Relaxed surfaces of Bi3Se4 (R-3m)

Miller indices refer to the conventional cell with roughly a = 4.3 Å, c = 39.0 Å. A slab's termination, or an adsorbate's site, needn't be the most stable one. Unless it was free, the lattice is the bulk crystal's, which may come from another functional.

A (0001) slab (Bi3Se4), relaxed in RPBE:
7
Lattice="4.3245 0 0 -2.1623 3.7452 0 0 0 24.4653" pbc="T T F"
Se 0 0 7.036
Bi 0 2.497 8.466
Se 2.162 1.248 10.54
Bi 0 0 12.233
Se 0 2.497 13.926
Bi 2.162 1.248 15.999
Se 0 0 17.429

A (0001) slab with CO added as an adsorbate (Bi9COSe12), relaxed in RPBE with the first 12 atoms held:
23
Lattice="0 7.4903 0 -6.4868 3.7452 0 0 0 24.4653" pbc="T T F"
Se 0 0 5.786
Se -2.162 3.745 5.786
Se -4.325 7.49 5.786
Bi -4.325 2.497 7.216
Bi 0 2.497 7.216
Bi -2.162 6.242 7.216
Se -2.162 1.248 9.29
Se -4.325 4.994 9.29
Se 0 4.994 9.29
Bi 0 0 10.983
Bi -2.162 3.745 10.983
Bi -4.325 7.49 10.983
Se -4.322 2.496 12.683
Se 0.001 2.499 12.681
Se -2.164 6.241 12.683
Bi -2.157 1.247 14.779
Bi -4.33 4.991 14.781
Bi -6.485 8.742 14.779
Se -2.162 3.746 16.205
Se -4.323 7.491 16.204
Se 0 7.488 16.22
O -6.204 4.012 20.606
C -0.229 7.143 21.418

A (0001) slab with CO2H added as an adsorbate (Bi9CHO2Se12), relaxed in RPBE with the first 12 atoms held:
25
Lattice="0 7.4903 0 -6.4868 3.7452 0 0 0 24.4653" pbc="T T F"
Se 0 0 5.786
Se -2.162 3.745 5.786
Se -4.325 7.49 5.786
Bi -4.325 2.497 7.216
Bi 0 2.497 7.216
Bi -2.162 6.242 7.216
Se -2.162 1.248 9.29
Se -4.325 4.994 9.29
Se 0 4.994 9.29
Bi 0 0 10.983
Bi -2.162 3.745 10.983
Bi -4.325 7.49 10.983
Se -4.298 2.513 12.637
Se -0.002 2.461 12.646
Se -2.195 6.259 12.646
Bi -2.156 1.254 14.732
Bi -4.317 5 14.732
Bi -0.009 4.991 16.118
Se -0.009 0.446 16.387
Se -2.526 3.537 16.387
Se -3.945 7.263 16.388
C -0.007 4.997 18.52
O -5.377 9.388 18.96
O -0.848 4.516 19.242
H -5.401 9.377 19.942
